Relaxed structures: Fr2KI3

In Fr2KI3, a fraction x of the I atoms was replaced by Cl. Every composition used one cell of 12 atoms with 6 of these sites, and the atoms and the lattice relaxed.

Fr2KI3 (P-3m1), relaxed in r2SCAN (VASP):
{"group": "P-3m1", "cell": {"a": 5.375, "c": 26.846}, "sites": [["Fr", "2c", 0, 0, 0.23], ["Fr", "2d", "1/3", "2/3", 0.41], ["I", "1a", 0, 0, 0], ["I", "1b", 0, 0, 0.5], ["I", "2d", "1/3", "2/3", 0.1398], ["I", "2d", "1/3", "2/3", 0.68], ["K", "2d", "1/3", "2/3", 0.93]]}

Fr2KI3 (P-3m1), relaxed in PBEsol (VASP):
{"group": "P-3m1", "cell": {"a": 5.299, "c": 26.233}, "sites": [["Fr", "2c", 0, 0, 0.2309], ["Fr", "2d", "1/3", "2/3", 0.4103], ["I", "1a", 0, 0, 0], ["I", "1b", 0, 0, 0.5], ["I", "2d", "1/3", "2/3", 0.1412], ["I", "2d", "1/3", "2/3", 0.6794], ["K", "2d", "1/3", "2/3", 0.9294]]}

Fr2KI3 (P-3m1), relaxed in SG4 (VASP):
{"group": "P-3m1", "cell": {"a": 5.349, "c": 26.429}, "sites": [["Fr", "2c", 0, 0, 0.2314], ["Fr", "2d", "1/3", "2/3", 0.4104], ["I", "1a", 0, 0, 0], ["I", "1b", 0, 0, 0.5], ["I", "2d", "1/3", "2/3", 0.142], ["I", "2d", "1/3", "2/3", 0.6791], ["K", "2d", "1/3", "2/3", 0.929]]}

Fr2KI3 (P-3m1), relaxed in HSE06 (VASP):
{"group": "P-3m1", "cell": {"a": 5.417, "c": 26.79}, "sites": [["Fr", "2c", 0, 0, 0.2314], ["Fr", "2d", "1/3", "2/3", 0.4104], ["I", "1a", 0, 0, 0], ["I", "1b", 0, 0, 0.5], ["I", "2d", "1/3", "2/3", 0.1419], ["I", "2d", "1/3", "2/3", 0.6791], ["K", "2d", "1/3", "2/3", 0.9291]]}

Fr4K2I5Cl (P-3m1), relaxed in PBEsol (VASP):
{"group": "P-3m1", "cell": {"a": 5.189, "c": 25.875}, "sites": [["Cl", "1a", 0, 0, 0], ["Fr", "2c", 0, 0, 0.2209], ["Fr", "2d", "1/3", "2/3", 0.407], ["I", "1b", 0, 0, 0.5], ["I", "2d", "1/3", "2/3", 0.1279], ["I", "2d", "1/3", "2/3", 0.6861], ["K", "2d", "1/3", "2/3", 0.9446]]}

Fr4K2I5Cl (P-3m1), relaxed in HSE06 (VASP):
{"group": "P-3m1", "cell": {"a": 5.314, "c": 26.363}, "sites": [["Cl", "1a", 0, 0, 0], ["Fr", "2c", 0, 0, 0.222], ["Fr", "2d", "1/3", "2/3", 0.4074], ["I", "1b", 0, 0, 0.5], ["I", "2d", "1/3", "2/3", 0.1293], ["I", "2d", "1/3", "2/3", 0.6853], ["K", "2d", "1/3", "2/3", 0.9433]]}

Fr4K2I3Cl3 (P-3m1), relaxed in PBEsol (VASP):
{"group": "P-3m1", "cell": {"a": 4.999, "c": 25.167}, "sites": [["Cl", "1b", 0, 0, 0.5], ["Cl", "2d", "1/3", "2/3", 0.1415], ["Fr", "2c", 0, 0, 0.2215], ["Fr", "2d", "1/3", "2/3", 0.4198], ["I", "1a", 0, 0, 0], ["I", "2d", "1/3", "2/3", 0.6794], ["K", "2d", "1/3", "2/3", 0.9208]]}

Fr4K2I3Cl3 (P-3m1), relaxed in SG4 (VASP):
{"group": "P-3m1", "cell": {"a": 5.043, "c": 25.425}, "sites": [["Cl", "1b", 0, 0, 0.5], ["Cl", "2d", "1/3", "2/3", 0.1427], ["Fr", "2c", 0, 0, 0.2228], ["Fr", "2d", "1/3", "2/3", 0.4195], ["I", "1a", 0, 0, 0], ["I", "2d", "1/3", "2/3", 0.6789], ["K", "2d", "1/3", "2/3", 0.9208]]}

Fr4K2I3Cl3 (P-3m1), relaxed in HSE06 (VASP):
{"group": "P-3m1", "cell": {"a": 5.111, "c": 25.645}, "sites": [["Cl", "1b", 0, 0, 0.5], ["Cl", "2d", "1/3", "2/3", 0.1421], ["Fr", "2c", 0, 0, 0.2223], ["Fr", "2d", "1/3", "2/3", 0.4195], ["I", "1a", 0, 0, 0], ["I", "2d", "1/3", "2/3", 0.6791], ["K", "2d", "1/3", "2/3", 0.9211]]}

Fr4K2ICl5 (P-3m1), relaxed in PBEsol (VASP):
{"group": "P-3m1", "cell": {"a": 4.858, "c": 24.101}, "sites": [["Cl", "1b", 0, 0, 0.5], ["Cl", "2d", "1/3", "2/3", 0.1531], ["Cl", "2d", "1/3", "2/3", 0.6735], ["Fr", "2c", 0, 0, 0.2398], ["Fr", "2d", "1/3", "2/3", 0.4133], ["I", "1a", 0, 0, 0], ["K", "2d", "1/3", "2/3", 0.9143]]}

Fr2KCl3 (P-3m1), relaxed in PBEsol (VASP):
{"group": "P-3m1", "cell": {"a": 4.766, "c": 23.674}, "sites": [["Cl", "1a", 0, 0, 0], ["Cl", "1b", 0, 0, 0.5], ["Cl", "2d", "1/3", "2/3", 0.1392], ["Cl", "2d", "1/3", "2/3", 0.6803], ["Fr", "2c", 0, 0, 0.2295], ["Fr", "2d", "1/3", "2/3", 0.4098], ["K", "2d", "1/3", "2/3", 0.9304]]}

Fr2KCl3 (P-3m1), relaxed in SG4 (VASP):
{"group": "P-3m1", "cell": {"a": 4.812, "c": 23.895}, "sites": [["Cl", "1a", 0, 0, 0], ["Cl", "1b", 0, 0, 0.5], ["Cl", "2d", "1/3", "2/3", 0.1408], ["Cl", "2d", "1/3", "2/3", 0.6796], ["Fr", "2c", 0, 0, 0.2306], ["Fr", "2d", "1/3", "2/3", 0.4102], ["K", "2d", "1/3", "2/3", 0.9297]]}

Fr2KCl3 (P-3m1), relaxed in HSE06 (VASP):
{"group": "P-3m1", "cell": {"a": 4.856, "c": 24.133}, "sites": [["Cl", "1a", 0, 0, 0], ["Cl", "1b", 0, 0, 0.5], ["Cl", "2d", "1/3", "2/3", 0.1395], ["Cl", "2d", "1/3", "2/3", 0.6803], ["Fr", "2c", 0, 0, 0.2296], ["Fr", "2d", "1/3", "2/3", 0.4099], ["K", "2d", "1/3", "2/3", 0.9303]]}
